Relaxed structures from a DFT study of the gas-phase abstraction SiBr4 + CH3 → SiBr3 + CH3Br

They can include metastable forms and fragments. Learned potentials proposed many of the starting structures.

A free molecule (3 Br and 1 Si atoms, doublet), relaxed in ωB97X-D3(BJ):
4
pbc="F F F"
Br -2.018 -0.516 -0.079
Si 0.116 -0.182 -0.506
Br 0.563 1.971 -0.38
Br 1.339 -1.273 0.965
